Relaxed structures from a DFT study of an O vacancy near the interface of amorphous Al2O3 on amorphous SiO2

They can include metastable forms and reference structures, such as a clean host or a free molecule. Learned potentials proposed many of the starting structures, and made any amorphous part.

A periodic cell (Al52O147Si35, charge +2), relaxed in HSE06:
234
Lattice="11 0 0 0 11 0 0 0 24.3453" pbc="T T T"
O 1.188 2.031 0.066
Al 2.843 2.759 0.115
Si 7.073 6.971 0.206
O 2.831 6.261 0.276
O 4.09 8.787 0.305
Al 6.126 4.068 0.448
Si 9.028 4.91 0.445
O 2.297 10.367 0.561
Al 0.892 0.405 0.721
O 6.107 6.019 1.126
O 7.992 8.016 1.116
O 7.866 4.011 1.193
Al 9.772 7.622 1.201
O 4.981 0.35 1.645
O 9.658 5.87 1.634
O 1.787 8.052 1.639
Al 3.759 10.085 1.559
O 2.859 3.395 1.765
O 5.632 3.551 2.05
Al 2.388 6.429 1.971
O 0.016 3.557 2.398
O 10.404 8.564 2.512
O 0.61 10.966 2.453
O 5.692 8.252 2.636
Al 7.267 8.914 2.583
O 7.361 10.654 2.59
Al 5.481 6.544 2.755
Al 1.145 9.238 2.822
Al 4.171 3.402 2.925
Al 7.246 3.824 3.025
Al 1.569 3.612 3.086
Al 10.327 4.989 3.085
O 3.758 6.335 3.096
O 2.985 9.912 3.125
Al 5.717 0.879 3.186
O 1.425 5.53 3.171
O 7.092 2.021 3.524
Al 8.209 0.641 3.703
O 4.395 1.934 3.833
O 8.797 4.203 3.804
O 6.26 5.308 3.838
Al 0.373 0.916 3.903
O 9.707 1.455 3.891
O 8.188 8.202 3.866
O 1.639 2.071 4.079
O 3.073 3.983 4.226
Al 10.068 8.024 4.232
O 10.106 6.273 4.298
O 0.889 8.524 4.454
Al 3.76 10.267 4.644
O 5.448 10.755 4.587
Al 2.904 5.734 4.664
Al 3.14 2.241 5.125
Al 9.455 2.58 5.279
O 8.039 10.854 5.313
O 10.802 3.68 5.384
Al 9.173 5.165 5.414
O 0.289 10.878 5.37
Al 6.105 5.789 5.638
Al 7.784 7.96 5.559
O 3.509 8.787 5.563
O 2.981 0.474 5.675
O 4.278 5.66 5.765
O 7.877 6.24 5.883
O 6.016 7.633 5.863
Al 1.819 8.31 5.915
O 9.451 8.72 5.885
Al 6.435 0.141 6.077
O 1.911 6.571 6.101
O 8.355 3.637 6.164
Al 9.631 10.596 6.224
Al 1.537 0.114 6.608
O 9.705 1.41 6.587
O 3.413 3.002 6.712
Al 4.794 8.525 6.736
O 6.336 1.675 6.75
O 10.218 5.577 6.848
O 6.008 4.564 6.985
Al 10.892 3.979 7.102
O 5.983 9.806 7.109
Al 7.039 3.154 7.181
Al 4.261 4.573 7.272
O 1.632 9.463 7.337
O 1.259 1.443 7.703
O 1.474 4.254 7.732
Al 1.818 5.963 7.845
O 9.924 10.549 8.01
Al 9.817 6.669 8.089
Al 10.489 1.328 8.28
Al 2.455 2.822 8.289
O 3.509 5.91 8.333
O 4.067 8.872 8.339
O 10.082 3.106 8.427
O 8.757 8.021 8.533
O 0.482 6.916 8.61
O 8.637 5.6 8.928
Al 5.749 9.589 8.92
O 7.289 3.268 8.973
O 4.191 3.648 8.985
Al 2.488 9.393 8.961
Al 8.928 9.67 9.153
O 7.329 10.336 9.317
Al 8.908 3.916 9.468
Al 7.649 6.966 9.457
O 6.165 7.899 9.611
O 5.07 0.074 9.672
Al 5.77 3.637 9.849
O 2.461 10.846 9.947
O 1.912 2.699 9.97
O 10.852 0.98 10.107
Al 3.7 5.324 10.141
O 1.794 5.418 10.244
O 1.99 8.21 10.245
O 5.614 5.293 10.381
Al 0.781 6.868 10.405
Al 6.672 0.621 10.474
O 9.557 9.839 10.739
Al 1.575 1.195 10.818
O 8.31 1.219 10.803
O 9.816 4.088 10.941
Si 9.652 0.386 11.119
O 5.89 2.4 11.113
O 4.02 6.853 11.147
Al 4.048 10.824 11.105
O 7.747 6.769 11.181
O 10.303 7.213 11.177
Al 1.524 3.908 11.318
Al 5.844 6.967 11.263
Si 2.965 7.99 11.6
O 3.338 4.12 11.699
O 3.703 9.323 11.9
O 5.816 10.928 11.916
O 3.063 0.933 12.094
O 0.917 2.3 12.206
O 7.606 3.962 12.193
Si 9.049 7.058 12.165
Si 9.186 4.256 12.423
O 10.128 0.584 12.647
Si 6.434 2.969 12.591
O 1.906 7.315 12.608
O 0.893 4.888 12.651
O 6.005 7.793 12.801
O 9.253 5.729 13.058
O 8.593 8.236 13.164
Si 10.737 1.938 13.3
O 5.333 3.891 13.34
Si 3.726 4.039 13.29
O 9.712 3.152 13.443
Si 6.112 0.26 13.477
O 6.878 1.699 13.486
Si 1.634 5.972 13.543
Si 3.255 1.114 13.725
Si 7.089 8.435 13.791
O 3.134 2.704 14.008
O 3.083 5.347 14.018
O 6.928 10.041 14.091
O 4.682 0.516 14.172
O 2.199 0.256 14.58
O 0.699 6.499 14.729
O 0.078 1.616 14.834
O 7.006 7.764 15.256
Si 1.051 0.64 15.65
Si 0 6.572 16.163
O 0.347 10.337 16.248
O 9.837 5.46 16.389
O 10.331 8.016 16.472
Si 6.878 7.885 16.844
O 1.651 1.441 16.899
O 1.175 6.347 17.236
O 5.417 7.389 17.314
Si 10.721 9.325 17.33
O 7.159 9.448 17.303
O 7.791 6.728 17.506
O 8.222 1.206 17.627
Si 8.844 5.538 17.668
O 1.676 3.854 17.814
O 8.203 4.032 17.88
O 3.277 8.449 18.085
O 9.494 10.006 18.122
Si 8.007 10.607 18.091
Si 1.778 2.317 18.208
Si 1.881 5.376 18.28
O 3.44 5.787 18.299
Si 4.262 7.191 18.379
Si 8.016 2.562 18.539
O 0.717 8.899 18.526
O 3.201 2.007 18.908
O 9.722 6.068 18.931
Si 2.187 8.988 19.134
O 6.533 2.321 19.182
O 0.65 1.89 19.344
O 2.449 10.53 19.483
O 7.261 10.811 19.54
O 1.148 5.503 19.739
O 9.063 2.574 19.842
O 4.768 7.232 19.942
Si 3.251 0.816 19.995
Si 6.281 0.985 20.085
O 4.777 0.437 20.191
Si 10.666 5.962 20.218
O 2.369 8.051 20.449
Si 0.747 1.459 20.894
O 9.895 4.85 21.108
Si 3.721 7.5 21.148
Si 9.494 3.339 21.179
O 2.317 1.328 21.269
O 10.784 7.166 21.255
O 10.828 0.273 21.426
O 6.537 1.417 21.605
O 0.008 2.728 21.783
O 3.482 6.17 22.075
O 4.285 8.699 22.085
O 8.378 3.144 22.319
O 9.709 9.19 22.321
Si 10.833 8.037 22.608
Si 7.567 1.811 22.738
Si 9.942 10.724 22.698
O 8.601 0.607 22.895
O 1.346 8.519 22.923
Al 0.528 3.356 23.446
O 2.186 4.09 23.359
Si 3.363 5.305 23.428
Si 5.166 8.982 23.391
O 6.266 7.799 23.467
O 5.797 10.423 23.537
O 4.68 4.449 23.831
O 3.935 1.664 23.885
O 8.056 5.873 23.865
O 10.177 4.197 23.987
O 10.393 7.346 23.992
O 6.637 2.197 24.05
O 10.641 10.778 24.125
Al 5.366 0.914 24.294
Al 2.272 8.613 24.341

A periodic cell (Al52O147Si35, charge +1, net moment 1 μB), relaxed in HSE06:
234
Lattice="11 0 0 0 11 0 0 0 24.3453" pbc="T T T"
Al 2.42 8.328 0.049
Al 5.379 0.973 0.147
Al 2.522 2.881 0.151
O 2.846 6.327 0.209
Si 7.118 7.389 0.251
O 1.043 1.913 0.397
Si 8.847 5.107 0.418
O 4.219 8.645 0.37
O 4.098 2.146 0.518
Al 5.954 4.813 0.601
O 2.449 10.247 0.593
Al 0.984 0.15 0.757
Al 10.572 2.807 0.845
O 7.601 4.314 1.148
O 6.051 6.53 1.185
Al 9.844 7.705 1.244
O 8.09 8.268 1.253
O 9.528 5.973 1.636
Al 3.888 9.933 1.64
O 1.873 7.975 1.708
O 5.146 0.173 1.753
O 2.609 3.643 1.783
Al 2.358 6.288 1.955
O 5.403 4.106 2.099
Al 4.155 2.932 2.201
O 10.875 3.456 2.413
O 0.631 10.841 2.491
Al 8.474 1.297 2.618
O 10.521 8.496 2.6
O 7.529 10.838 2.733
Al 7.405 9.083 2.82
O 1.131 5.467 2.892
Al 5.405 6.784 2.923
O 5.775 8.48 2.906
Al 1.264 9.149 2.894
Al 7.092 4.131 3.016
Al 10.284 5.101 3.001
O 7.064 2.269 3.101
Al 1.498 3.656 3.229
O 3.658 6.417 3.202
O 3.07 9.847 3.192
Al 5.896 0.857 3.273
O 4.415 1.979 3.645
O 8.733 4.35 3.686
Al 0.36 0.829 3.93
O 9.645 1.369 3.914
O 1.661 1.977 3.913
O 6.354 5.627 3.919
O 8.373 8.384 4.079
O 10.143 6.246 4.306
Al 10.187 7.974 4.339
O 2.754 4.063 4.438
O 0.981 8.504 4.524
Al 3.865 10.258 4.704
O 5.556 10.806 4.671
Al 3.039 5.739 4.83
Al 3.162 2.327 5.012
Al 9.434 2.394 5.384
O 10.872 3.383 5.353
Al 9.13 5.184 5.359
O 0.265 10.86 5.439
O 2.998 0.516 5.602
O 3.558 8.78 5.633
O 4.426 5.694 5.831
Al 6.227 5.939 5.766
Al 7.89 8.211 5.803
O 7.996 6.385 5.991
Al 1.871 8.3 5.996
O 8.39 3.639 6.056
O 7.979 10.04 6.091
Al 6.51 0.02 6.23
O 2.007 6.564 6.161
O 6.106 7.73 6.153
O 9.832 8.345 6.167
Al 9.698 10.416 6.43
Al 1.601 0.129 6.594
O 6.584 1.665 6.561
O 9.541 1.234 6.679
O 3.545 2.95 6.685
O 10.297 5.489 6.725
Al 4.733 8.511 6.91
Al 10.998 3.941 7.001
O 6.117 4.58 7.005
Al 7.124 3.156 7.148
Al 4.361 4.536 7.283
O 5.599 9.992 7.258
O 1.688 9.501 7.36
Al 9.822 6.904 7.64
O 1.276 1.455 7.678
O 1.566 4.222 7.661
Al 1.859 5.924 7.923
Al 2.532 2.799 8.245
O 10.105 10.497 8.166
Al 10.522 1.318 8.315
O 10.132 3.112 8.336
O 3.582 5.864 8.338
O 0.463 6.968 8.468
O 8.755 8.126 8.5
O 3.997 8.751 8.529
O 8.718 5.707 8.745
O 7.373 3.295 8.942
O 4.278 3.601 8.965
Al 2.435 9.386 9.03
Al 5.705 9.613 9.008
Al 8.926 9.719 9.216
Al 8.991 4.052 9.323
O 7.316 10.396 9.315
Al 7.745 7.009 9.411
O 6.221 7.921 9.616
O 5.054 0.12 9.718
Al 5.851 3.65 9.834
O 1.94 2.723 9.926
O 2.427 10.867 9.965
Al 3.745 5.335 10.131
O 1.766 5.457 10.103
O 10.837 1.042 10.152
Al 0.681 6.884 10.253
O 1.903 8.206 10.309
O 5.631 5.293 10.384
Al 6.667 0.648 10.518
Al 1.58 1.242 10.815
O 9.531 9.877 10.814
O 8.296 1.224 10.903
O 9.78 4.16 10.868
O 5.923 2.41 11.101
O 7.781 6.756 11.137
O 4.011 6.862 11.124
Al 4.027 10.838 11.116
Si 9.657 0.422 11.181
Al 1.526 3.963 11.248
Al 5.867 6.976 11.224
O 10.313 7.266 11.175
Si 2.944 7.982 11.621
O 3.324 4.165 11.663
O 3.708 9.319 11.853
O 5.805 10.934 11.944
O 3.065 0.964 12.081
Si 9.055 7.081 12.147
O 0.944 2.386 12.174
O 7.594 3.985 12.217
Si 9.175 4.293 12.366
O 0.91 5 12.538
Si 6.438 2.972 12.596
O 10.203 0.628 12.685
O 2.007 7.395 12.774
O 6.021 7.775 12.782
O 9.263 5.751 13.03
O 8.584 8.248 13.151
Si 10.788 2.015 13.293
O 5.31 3.885 13.311
Si 3.706 4.036 13.264
O 9.737 3.203 13.383
Si 6.097 0.257 13.503
O 6.856 1.704 13.509
Si 1.636 5.995 13.548
Si 3.244 1.11 13.713
Si 7.085 8.422 13.794
O 3.122 2.699 13.986
O 3.058 5.31 14.025
O 6.904 10.027 14.11
O 4.66 0.509 14.189
O 2.15 0.23 14.49
O 0.664 6.4 14.749
O 0.153 1.747 14.831
O 7.019 7.742 15.257
Si 1.049 0.654 15.599
O 0.239 10.389 16.137
Si 10.97 6.538 16.182
O 9.787 5.457 16.437
O 10.339 8.012 16.415
O 1.768 1.35 16.84
Si 6.851 7.861 16.849
Si 10.68 9.355 17.241
O 1.126 6.307 17.273
O 5.386 7.316 17.26
O 7.078 9.435 17.302
O 8.13 1.204 17.596
O 7.785 6.749 17.56
O 1.673 3.776 17.715
Si 8.818 5.532 17.74
O 8.158 4.031 17.924
O 3.209 8.367 17.963
O 9.436 9.998 18.028
Si 7.954 10.603 18.061
Si 1.834 2.248 18.15
Si 1.845 5.28 18.26
O 3.402 5.72 18.272
Si 4.207 7.136 18.307
O 0.702 8.995 18.427
Si 7.986 2.543 18.566
O 3.274 2.019 18.855
O 9.713 6.043 18.999
Si 2.179 9.015 19.014
O 6.513 2.303 19.235
O 0.73 1.744 19.254
O 2.558 10.535 19.31
O 7.282 10.785 19.542
O 1.114 5.312 19.717
O 9.044 2.477 19.82
Si 3.307 0.807 19.924
O 4.7 7.254 19.868
Si 6.309 0.952 20.124
O 4.811 0.397 20.183
Si 10.659 5.774 20.278
O 2.318 8.128 20.369
Si 0.801 1.395 20.846
O 9.784 4.713 21.115
Si 3.64 7.511 21.066
O 2.395 1.278 21.212
Si 9.551 3.151 21.208
O 0.057 0.059 21.359
O 10.929 6.909 21.368
O 10.996 2.547 21.643
O 6.56 1.311 21.66
O 3.329 6.19 21.939
O 4.276 8.6 22.082
O 9.88 9.009 22.265
O 8.46 2.9 22.381
Si 10.976 7.873 22.643
Si 10.118 10.555 22.586
O 8.71 0.322 22.688
Si 7.677 1.543 22.769
O 1.471 8.382 22.98
O 2.449 4.052 23.278
Si 3.392 5.348 23.307
Si 5.06 9.117 23.355
O 5.138 10.686 23.404
O 6.478 8.341 23.505
O 4.914 4.885 23.622
O 7.971 6.186 23.884
O 10.472 7.291 24.067
O 10.735 10.659 24.073
O 6.937 1.681 24.205
O 9.921 4.071 24.232

A periodic cell (Al52O147Si35), relaxed in HSE06:
234
Lattice="11 0 0 0 11 0 0 0 24.3453" pbc="T T T"
Al 2.406 8.357 0.045
Al 5.32 0.997 0.116
Al 2.412 2.898 0.188
O 2.858 6.325 0.202
Si 7.138 7.38 0.246
Si 8.874 5.088 0.433
O 4.211 8.663 0.355
O 0.967 1.917 0.454
O 4.008 2.126 0.512
Al 5.956 4.804 0.605
O 2.423 10.253 0.595
Al 0.948 0.171 0.782
Al 10.34 2.652 1.004
O 7.599 4.347 1.169
O 6.055 6.533 1.171
Al 9.859 7.712 1.226
O 8.107 8.27 1.24
O 9.565 5.987 1.63
Al 3.879 9.964 1.618
O 5.15 0.187 1.724
O 1.881 7.971 1.699
O 2.614 3.689 1.793
Al 2.383 6.286 1.947
O 5.4 4.082 2.087
Al 4.142 2.915 2.184
O 10.914 3.516 2.448
Al 8.576 1.333 2.47
O 0.644 10.834 2.519
O 10.533 8.494 2.587
O 7.548 10.863 2.697
Al 7.434 9.117 2.799
Al 5.439 6.792 2.91
O 5.817 8.482 2.905
Al 1.274 9.156 2.88
Al 7.111 4.101 3.006
Al 10.315 5.12 3.004
O 1.191 5.519 2.974
O 7.1 2.269 3.097
Al 5.97 0.856 3.233
Al 1.506 3.667 3.236
O 3.695 6.431 3.182
O 3.09 9.847 3.179
O 4.42 1.962 3.63
O 8.742 4.375 3.694
Al 0.332 0.85 3.932
O 1.664 1.976 3.921
O 6.36 5.619 3.914
O 9.612 1.329 3.958
O 8.391 8.408 4.071
O 10.149 6.261 4.314
Al 10.196 7.986 4.323
O 2.778 4.053 4.444
O 0.98 8.532 4.515
Al 3.889 10.284 4.677
O 5.584 10.821 4.654
Al 3.039 5.742 4.776
Al 3.175 2.322 4.994
Al 9.126 5.186 5.344
Al 9.415 2.379 5.375
O 10.868 3.347 5.378
O 0.267 10.874 5.456
O 3.018 0.519 5.606
O 3.571 8.803 5.612
Al 6.222 5.941 5.748
O 4.413 5.706 5.818
Al 7.896 8.216 5.783
O 7.998 6.389 5.994
Al 1.887 8.322 5.966
O 8.388 3.642 6.063
O 2.007 6.582 6.118
O 6.109 7.734 6.136
O 7.986 10.038 6.102
Al 6.519 0.029 6.213
O 9.836 8.336 6.168
Al 9.702 10.436 6.423
Al 1.612 0.139 6.585
O 6.571 1.663 6.6
O 9.521 1.243 6.708
O 3.542 2.951 6.689
O 10.3 5.483 6.717
Al 4.741 8.524 6.883
Al 10.98 3.928 7.003
O 6.107 4.587 7.002
Al 7.118 3.164 7.145
O 5.609 9.997 7.247
Al 4.348 4.544 7.261
O 1.702 9.503 7.349
Al 9.824 6.914 7.603
O 1.28 1.451 7.688
O 1.55 4.226 7.662
Al 1.847 5.936 7.835
Al 2.52 2.805 8.235
O 10.117 10.489 8.165
Al 10.518 1.315 8.309
O 3.55 5.868 8.321
O 10.136 3.109 8.357
O 0.471 6.959 8.447
O 8.769 8.12 8.503
O 4.009 8.748 8.514
O 8.723 5.701 8.738
O 7.368 3.301 8.945
O 4.265 3.622 8.972
Al 2.443 9.378 9.01
Al 5.713 9.606 8.99
Al 8.934 9.715 9.205
Al 8.988 4.052 9.321
O 7.321 10.387 9.314
Al 7.756 7.002 9.399
O 6.23 7.914 9.606
O 5.056 0.109 9.713
Al 5.844 3.65 9.828
O 1.943 2.717 9.927
O 2.431 10.852 9.962
Al 3.73 5.324 10.108
O 1.765 5.443 10.149
O 10.837 1.032 10.153
Al 0.688 6.869 10.226
O 1.905 8.199 10.292
O 5.629 5.289 10.382
Al 6.668 0.638 10.508
Al 1.581 1.231 10.8
O 9.529 9.867 10.81
O 8.294 1.215 10.904
O 9.771 4.152 10.873
O 5.925 2.406 11.098
O 7.79 6.744 11.127
O 4.012 6.856 11.103
Al 4.025 10.821 11.104
Si 9.656 0.411 11.177
Al 5.867 6.965 11.201
O 10.331 7.247 11.171
Al 1.535 3.95 11.258
Si 2.942 7.968 11.603
O 3.333 4.146 11.671
O 3.698 9.308 11.857
O 5.806 10.92 11.935
O 3.078 0.959 12.07
Si 9.065 7.068 12.133
O 0.947 2.36 12.173
O 7.594 3.979 12.235
Si 9.175 4.283 12.37
Si 6.44 2.957 12.593
O 0.917 4.948 12.58
O 10.193 0.614 12.686
O 2.01 7.366 12.755
O 6.022 7.765 12.761
O 9.269 5.744 13.03
O 8.589 8.236 13.137
Si 10.787 1.999 13.288
O 5.314 3.86 13.324
Si 3.711 4.021 13.267
O 9.738 3.189 13.383
Si 6.099 0.241 13.493
O 6.86 1.686 13.503
Si 1.651 5.975 13.547
Si 3.248 1.099 13.7
Si 7.087 8.406 13.774
O 3.122 2.684 13.99
O 3.077 5.302 14.031
O 6.904 10.009 14.1
O 4.663 0.496 14.183
O 2.151 0.212 14.469
O 0.688 6.404 14.748
O 0.153 1.728 14.827
O 7.014 7.714 15.233
Si 1.059 0.637 15.585
O 0.256 10.371 16.13
Si 10.988 6.524 16.177
O 9.806 5.439 16.418
O 10.352 7.996 16.41
O 1.791 1.337 16.816
Si 6.86 7.838 16.826
Si 10.698 9.337 17.236
O 1.141 6.29 17.269
O 5.399 7.294 17.254
O 7.1 9.414 17.262
O 7.798 6.726 17.53
O 8.156 1.186 17.571
O 1.68 3.757 17.703
Si 8.836 5.516 17.721
O 8.177 4.014 17.902
O 3.222 8.339 17.945
O 9.451 9.979 18.015
Si 7.968 10.584 18.03
Si 1.845 2.227 18.134
Si 1.853 5.258 18.257
O 3.412 5.695 18.266
Si 4.219 7.11 18.304
O 0.721 8.979 18.419
Si 8.009 2.524 18.548
O 3.284 2.004 18.838
O 9.732 6.044 18.97
Si 2.201 8.993 19.003
O 0.741 1.707 19.225
O 6.531 2.279 19.202
O 2.588 10.513 19.281
O 7.28 10.754 19.498
O 1.113 5.287 19.707
O 9.064 2.466 19.799
Si 3.316 0.791 19.909
O 4.713 7.23 19.86
Si 6.328 0.93 20.097
O 4.823 0.394 20.168
Si 10.66 5.768 20.267
O 2.34 8.107 20.354
Si 0.802 1.4 20.831
O 9.749 4.721 21.082
Si 3.658 7.491 21.069
O 2.396 1.254 21.187
Si 9.562 3.153 21.192
O 0.022 0.1 21.365
O 10.943 6.9 21.35
O 6.62 1.266 21.618
O 0.036 2.599 21.584
O 3.344 6.168 21.931
O 4.307 8.586 22.063
O 9.897 9.009 22.2
O 8.479 2.88 22.355
Si 10.993 7.883 22.619
Si 10.117 10.543 22.603
O 8.714 0.313 22.774
Si 7.679 1.542 22.776
O 1.501 8.366 22.941
O 2.448 4.045 23.28
Si 3.398 5.332 23.312
Si 5.069 9.117 23.35
O 5.133 10.689 23.376
O 6.486 8.338 23.506
O 4.926 4.88 23.614
O 8.005 6.183 23.889
O 10.49 7.32 24.045
O 6.843 1.753 24.141
O 10.79 10.548 24.057
O 9.918 4.017 24.294

A periodic cell (Al52O148Si35), relaxed in r2SCAN:
235
Lattice="11 0 0 0 11 0 0 0 24.3453" pbc="T T T"
Al 2.361 8.472 0.042
Al 2.535 2.832 0.052
O 2.902 6.424 0.242
Si 7.09 7.373 0.239
O 0.993 1.958 0.293
O 4.153 8.85 0.33
Si 8.879 5.165 0.431
Al 5.944 4.753 0.591
O 2.247 10.323 0.585
Al 0.74 0.253 0.733
Al 10.505 2.82 0.776
O 9.487 1.511 1.185
O 7.628 4.355 1.159
O 6.05 6.502 1.191
Al 9.824 7.784 1.213
O 8.052 8.301 1.218
Al 3.748 10.204 1.527
O 5.06 0.36 1.68
O 9.54 6.051 1.665
O 1.813 8.038 1.697
O 2.689 3.462 1.758
Al 2.374 6.403 1.939
O 5.431 4.087 2.119
O 10.914 3.555 2.353
Al 8.495 1.264 2.543
O 0.588 10.922 2.52
O 10.479 8.574 2.584
O 7.46 10.847 2.724
Al 4.063 3.373 2.817
Al 7.401 9.105 2.804
Al 5.454 6.784 2.909
Al 1.23 9.251 2.852
Al 7.157 4.109 2.995
Al 10.321 5.143 2.993
O 1.274 5.486 2.993
O 5.812 8.457 2.981
O 7.099 2.282 3.11
Al 1.506 3.621 3.111
O 3.054 9.931 3.132
Al 5.894 0.897 3.209
O 3.701 6.449 3.162
O 8.774 4.389 3.692
O 4.461 1.989 3.795
O 6.351 5.593 3.934
Al 0.284 0.888 3.95
O 9.571 1.369 3.968
O 1.615 2.038 4.022
O 8.375 8.396 4.071
O 3.013 4.024 4.209
O 10.194 6.276 4.319
Al 10.179 8.011 4.311
O 0.968 8.565 4.485
Al 3.871 10.237 4.649
O 5.546 10.811 4.634
Al 3.01 5.76 4.725
Al 3.155 2.221 5.067
Al 9.137 5.194 5.343
Al 9.36 2.393 5.398
O 10.81 3.378 5.402
O 0.218 10.888 5.46
O 2.985 0.458 5.626
O 3.542 8.756 5.585
O 4.367 5.693 5.798
Al 6.204 5.931 5.756
Al 7.861 8.216 5.778
Al 1.849 8.302 5.942
O 7.99 6.392 5.984
O 8.329 3.663 6.058
O 1.953 6.549 6.078
O 7.944 10.041 6.095
Al 6.468 0.032 6.191
O 6.082 7.714 6.166
O 9.819 8.353 6.173
Al 9.659 10.432 6.431
Al 1.561 0.111 6.6
O 6.512 1.669 6.601
O 9.469 1.247 6.724
O 3.454 2.984 6.667
O 10.274 5.497 6.74
Al 4.701 8.512 6.884
Al 10.933 3.935 7.035
O 6.062 4.599 7.024
Al 7.073 3.167 7.154
O 5.561 9.995 7.232
Al 4.301 4.561 7.264
O 1.658 9.47 7.338
Al 9.786 6.934 7.61
O 1.241 1.446 7.688
O 1.507 4.232 7.679
Al 1.798 5.945 7.829
O 10.092 10.484 8.173
Al 10.475 1.313 8.328
Al 2.475 2.808 8.255
O 3.503 5.881 8.322
O 10.091 3.109 8.377
O 0.438 6.983 8.449
O 8.726 8.127 8.512
O 3.966 8.745 8.513
O 8.678 5.7 8.751
O 7.324 3.297 8.955
O 4.213 3.607 8.95
Al 2.396 9.368 9.009
Al 5.678 9.618 8.98
Al 8.899 9.72 9.218
Al 8.943 4.051 9.348
O 7.289 10.407 9.297
Al 7.71 7.005 9.411
O 6.189 7.931 9.625
O 5.018 0.125 9.694
Al 5.788 3.65 9.825
O 1.882 2.727 9.932
O 2.388 10.854 9.945
Al 3.672 5.345 10.13
O 10.798 1.031 10.17
O 1.716 5.454 10.16
Al 0.643 6.882 10.234
O 1.86 8.21 10.308
O 5.573 5.293 10.381
Al 6.634 0.654 10.498
Al 1.545 1.234 10.808
O 9.478 9.872 10.832
O 8.259 1.235 10.912
O 9.763 4.157 10.887
O 5.874 2.404 11.094
O 7.741 6.744 11.142
O 3.968 6.874 11.12
Al 3.995 10.829 11.09
Si 9.614 0.42 11.203
Al 5.825 6.973 11.228
O 10.279 7.254 11.175
Al 1.47 3.958 11.271
Si 2.896 7.987 11.625
O 3.285 4.152 11.665
O 3.654 9.33 11.871
O 5.783 10.909 11.921
O 3.055 0.991 12.033
O 0.905 2.366 12.186
O 7.563 3.974 12.208
Si 9.019 7.074 12.151
Si 9.144 4.287 12.383
Si 6.405 2.958 12.587
O 0.874 4.959 12.603
O 10.15 0.623 12.715
O 1.964 7.38 12.774
O 5.981 7.752 12.804
O 9.227 5.747 13.046
O 8.548 8.244 13.156
Si 10.755 2.01 13.315
O 5.282 3.869 13.313
Si 3.675 4.024 13.263
O 9.692 3.192 13.404
Si 6.057 0.236 13.486
O 6.821 1.684 13.496
Si 1.619 5.983 13.57
Si 3.199 1.1 13.672
Si 7.05 8.402 13.818
O 3.08 2.685 13.981
O 3.056 5.31 14.028
O 6.855 10.011 14.12
O 4.61 0.49 14.159
O 2.071 0.191 14.373
O 0.683 6.409 14.79
O 0.147 1.765 14.853
O 7.009 7.726 15.286
Si 1.048 0.628 15.56
O 0.181 10.412 16.125
Si 0.009 6.506 16.238
O 9.803 5.443 16.447
O 10.41 7.99 16.485
O 1.919 1.271 16.737
Si 6.85 7.814 16.89
O 1.153 6.194 17.32
O 5.407 7.191 17.289
Si 10.69 9.373 17.267
O 7.046 9.393 17.353
O 8.156 1.159 17.588
O 7.832 6.735 17.59
O 1.619 3.637 17.729
Si 8.857 5.506 17.77
O 8.208 3.999 17.927
O 3.125 8.104 17.853
Si 1.858 2.097 18.107
O 9.416 9.939 18.06
Si 7.941 10.573 18.097
Si 1.853 5.131 18.295
O 3.432 5.527 18.301
Si 4.196 6.972 18.305
O 0.763 9.13 18.432
Si 8.022 2.507 18.561
O 3.265 1.955 18.897
Si 2.266 8.945 18.92
O 9.763 5.999 19.029
O 0.732 1.412 19.085
O 2.959 10.378 19.052
O 6.523 2.301 19.175
O 7.277 10.795 19.575
O 1.125 5.17 19.749
O 9.068 2.404 19.823
Si 3.374 0.676 19.894
O 4.658 7.215 19.857
Si 6.364 1.016 20.173
Si 10.679 5.657 20.325
O 2.307 8.14 20.328
O 4.869 0.492 20.364
Si 0.763 1.224 20.719
O 2.305 0.882 21.112
O 9.726 4.623 21.126
Si 3.621 7.54 21.074
Si 9.701 3.034 21.192
O 10.745 0.139 21.323
O 0.264 2.62 21.343
O 0.015 6.753 21.427
O 6.753 1.529 21.624
O 3.329 6.235 21.964
O 4.259 8.686 22.025
O 9.898 8.886 22.103
O 8.915 2.542 22.511
Si 0.016 7.826 22.615
Si 9.969 10.42 22.566
O 8.477 10.991 22.803
Si 7.773 1.444 22.855
O 1.51 8.363 22.913
Si 3.364 5.398 23.346
Si 5.075 9.157 23.312
O 5.424 10.678 23.328
O 2.328 4.19 23.365
O 6.385 8.211 23.454
O 4.889 4.904 23.631
O 8 6.217 23.879
O 10.716 10.446 23.985
O 10.505 7.335 24.072
O 6.933 1.804 24.185
O 3.973 1.998 24.195
O 9.976 4.202 24.211
Al 5.361 1.071 24.339
